Relaxed crystal structures

KCo2F6 (Cm), relaxed in r2SCAN+U:
{"group": "Cm", "cell": {"a": 5.583, "b": 5.589, "c": 8.017, "beta": 91}, "sites": [["K", "2a", 0, 0, 0], ["Co", "2a", 0.4901, 0, 0.7471], ["Co", "2a", 0.5046, 0, 0.2705], ["F", "2a", 0.4979, 0, 0.0348], ["F", "2a", 0.5107, 0, 0.4937], ["F", "4b", 0.2462, 0.252, 0.7752], ["F", "4b", 0.2542, 0.2501, 0.2525]]}
